Relaxed surfaces of BeCdO2 (Pna21)

Miller indices refer to the conventional cell with roughly a = 5.0 Å, b = 6.4 Å, c = 5.0 Å. A slab's termination, or an adsorbate's site, needn't be the most stable one. Unless it was free, the lattice is the bulk crystal's, which may come from another functional.

A (100) slab (8 Be, 8 Cd and 16 O atoms), relaxed in r2SCAN+rVV10:
32
Lattice="5.0015 0 0 0 6.4048 0 0 0 23.4734" pbc="T T F"
O 4.667 5.335 7.271
Cd 2.526 5.458 7.388
O 4.058 2.738 7.797
Be 2.585 2.441 7.941
O 1.589 3.633 8.037
Cd 4.952 0.839 8.18
Be 4.972 4.007 8.16
O 2.158 1.011 8.432
O 4.666 4.319 9.838
Be 2.515 0.785 10.133
Cd 2.48 4.072 10.092
O 4.107 0.485 10.281
O 1.602 5.958 10.635
Cd 4.968 2.407 10.821
Be 5 5.626 10.774
O 2.16 2.128 11.044
O 4.661 5.331 12.43
Be 2.499 2.423 12.7
Cd 2.467 5.609 12.653
O 4.103 2.756 12.839
O 1.606 3.688 13.192
Be 0.014 3.987 13.34
Cd 4.98 0.87 13.381
O 2.165 1.117 13.635
O 4.658 4.213 15.042
Be 2.471 0.805 15.314
Cd 2.451 4.041 15.293
O 4.09 0.43 15.437
Be 0.084 5.643 15.532
O 1.557 5.941 15.677
Cd 0.025 2.256 16.085
O 2.167 2.133 16.202

A (210) slab (20 Be, 20 Cd and 40 O atoms), relaxed in r2SCAN+rVV10 with the first 26 atoms held:
80
Lattice="5.0015 0 0 0 13.8237 0 0 0 25.8756" pbc="T T F"
Cd 4.972 3.831 10.993
O 2.161 4.192 11.044
O 4.662 7.648 11.045
O 1.61 9.445 11.167
Cd 2.471 7.425 11.333
Be 0.004 9.223 11.462
O 1.61 0.466 12.006
Be 0.004 0.83 12.063
Be 2.505 12.92 12.056
O 4.111 13.285 12.113
Be 2.505 4.527 12.657
Cd 4.972 6.325 12.785
O 4.111 4.305 12.951
O 2.161 6.102 13.073
O 4.662 9.559 13.075
Cd 2.471 9.919 13.126
Cd 4.972 11.72 13.401
O 4.662 1.713 13.453
O 2.161 12.081 13.452
O 1.61 3.51 13.575
Cd 2.471 1.491 13.741
Be 0.004 3.288 13.87
O 1.61 8.355 14.414
Be 2.505 6.985 14.464
O 4.111 7.35 14.52
Be 0.004 8.719 14.471
O 1.54 12.22 7.348
O 4.049 11.355 7.416
Be 2.559 11.132 7.626
Be 0.07 12.471 7.614
Cd 0.05 4.316 8.014
O 4.085 2.413 8.152
Be 2.6 2.752 8.214
O 2.168 4.234 8.22
O 4.671 7.589 8.25
Cd 2.527 7.784 8.288
Cd 4.966 9.709 8.486
O 2.177 9.951 8.604
O 4.694 13.623 8.653
O 1.61 1.681 8.767
Cd 2.5 13.524 8.771
Be 0.005 1.396 8.993
Be 2.507 5.047 9.614
O 1.598 6.401 9.616
Be 4.994 6.781 9.638
O 4.115 5.393 9.679
Be 2.525 10.439 10.257
Cd 4.991 12.244 10.399
O 4.125 10.229 10.521
O 2.188 12.054 10.594
O 4.667 1.679 10.67
Cd 2.483 2.02 10.796
Be 2.515 12.429 15.056
Cd 4.971 0.407 15.198
O 4.123 12.2 15.363
O 2.17 0.187 15.478
O 4.681 3.611 15.499
Cd 2.47 3.966 15.536
Cd 4.968 5.809 15.777
O 2.17 6.122 15.861
O 4.687 9.595 15.902
O 1.633 11.403 15.98
Cd 2.492 9.364 16.134
Be 0.034 11.179 16.3
Be 2.516 1.029 16.933
O 1.637 2.421 16.922
O 4.13 1.397 16.977
Be 0.018 2.78 16.956
Be 2.48 6.551 17.567
Cd 4.986 8.319 17.725
O 4.12 6.316 17.811
O 2.139 8.121 17.835
O 4.75 11.509 17.909
Cd 2.614 11.879 17.86
Cd 0.048 13.684 18.183
O 2.182 0.114 18.26
O 4.661 3.713 18.266
Be 0.095 5.201 18.338
O 1.583 5.519 18.431
Cd 2.548 3.633 18.5

A (010) slab (8 Be, 8 Cd and 16 O atoms), relaxed in r2SCAN+rVV10:
32
Lattice="5.0015 0 0 0 5.1971 0 0 0 26.1824" pbc="T T F"
O 4.687 4.563 7.24
Cd 2.552 4.578 7.488
O 1.539 2.731 7.84
Be 0.079 3.184 7.809
O 4.069 2.471 8.767
Cd 0 0.527 9.055
Be 2.464 2.234 9.069
O 2.178 0.607 9.343
O 2.15 3.213 10.412
Cd 4.957 3.071 10.747
Be 2.503 4.851 10.666
O 4.106 5.06 10.988
O 1.601 0.128 11.955
Be 4.998 0.318 12.279
Cd 2.461 2.112 12.291
O 4.655 1.929 12.604
O 4.655 4.527 13.578
Be 4.998 2.917 13.903
Cd 2.461 4.71 13.891
O 1.601 2.727 14.227
O 4.106 2.461 15.194
Cd 4.957 0.473 15.436
Be 2.503 2.253 15.516
O 2.15 0.615 15.771
O 2.178 3.206 16.84
Cd 0 3.126 17.127
Be 2.464 4.832 17.113
O 4.069 5.069 17.415
O 1.539 0.132 18.342
Be 0.079 0.585 18.374
Cd 2.552 1.979 18.694
O 4.687 1.964 18.943

A (110) slab (12 Be, 12 Cd and 24 O atoms), relaxed in r2SCAN+rVV10 with the first 16 atoms held:
48
Lattice="5.0015 0 0 0 8.2481 0 0 0 25.8196" pbc="T T F"
O 2.161 1.2 11.226
Cd 4.972 0.84 11.282
Cd 2.471 7.285 11.545
O 4.662 6.926 11.601
Cd 4.972 3.748 12.268
O 2.161 3.619 12.609
Be 2.505 1.991 12.67
O 4.111 1.865 13.017
O 1.61 6.165 13.233
Be 0.004 6.53 13.181
O 4.111 5.235 13.629
Be 2.505 4.87 13.681
O 1.61 1.287 13.845
Be 0.004 1.161 14.192
O 4.662 7.781 14.254
Cd 2.471 7.652 14.594
O 2.249 6.018 7.227
Cd 0.118 5.712 7.381
Cd 2.544 3.881 7.547
O 4.68 3.621 7.553
Cd 0.083 0.504 8.298
O 2.176 0.293 8.557
Be 2.534 6.939 8.595
O 4.162 6.855 8.949
Be 5 3.246 9.123
O 1.598 2.848 9.19
Be 2.503 1.531 9.594
O 4.104 1.942 9.567
O 1.633 6.235 9.83
O 4.662 4.5 10.215
Be 0.026 6.133 10.173
Cd 2.467 4.345 10.553
Cd 4.978 4.141 15.266
O 2.168 4.495 15.275
O 4.676 1.988 15.639
Cd 2.472 2.333 15.557
Cd 4.972 7.063 16.475
O 2.159 6.931 16.65
Be 2.502 5.295 16.783
O 4.11 5.132 17.07
Be 4.966 1.57 17.31
Be 2.579 0.023 17.375
O 1.589 1.226 17.353
O 4.031 0.327 17.636
Be 0.093 4.26 17.913
O 1.58 4.601 17.894
O 4.665 2.836 18.317
Cd 2.562 2.827 18.517

A (100) slab (12 Be, 12 Cd and 24 O atoms), relaxed in r2SCAN+rVV10 with the first 22 atoms held:
48
Lattice="5.0015 0 0 0 6.4048 0 0 0 28.6705" pbc="T T F"
Be 0.004 5.603 10.767
Cd 4.972 2.42 10.903
O 2.161 2.105 11.086
O 4.662 5.307 12.387
Cd 2.471 5.622 12.57
Be 2.505 2.4 12.707
O 4.111 2.717 12.897
O 1.61 3.688 13.175
Be 0.004 4.004 13.365
Cd 4.972 0.783 13.502
O 2.161 1.098 13.685
O 4.662 4.3 14.986
Cd 2.471 3.985 15.169
Be 2.505 0.802 15.305
O 4.111 0.486 15.495
O 1.61 5.919 15.774
Be 0.004 5.603 15.964
Cd 4.972 2.42 16.1
O 2.161 2.105 16.283
O 4.662 5.307 17.584
Cd 2.471 5.622 17.767
Be 2.505 2.4 17.904
O 4.676 5.352 7.286
Cd 2.535 5.474 7.392
O 4.068 2.745 7.759
Be 2.598 2.448 7.912
O 1.598 3.638 8.019
Be 4.978 4.006 8.148
Cd 4.965 0.857 8.204
O 2.173 1.03 8.436
O 4.669 4.293 9.833
Be 2.528 0.783 10.123
Cd 2.483 4.028 10.069
O 4.12 0.49 10.287
O 1.61 5.936 10.587
O 4.111 2.734 18.083
O 1.619 3.692 18.384
Be 0.028 3.985 18.547
Cd 4.984 0.826 18.602
O 2.168 1.09 18.838
O 4.673 4.232 20.234
Be 2.477 0.804 20.522
Cd 2.464 4.059 20.467
O 4.099 0.435 20.652
Be 0.097 5.65 20.758
O 1.567 5.947 20.912
Cd 0.034 2.271 21.278
O 2.176 2.149 21.384
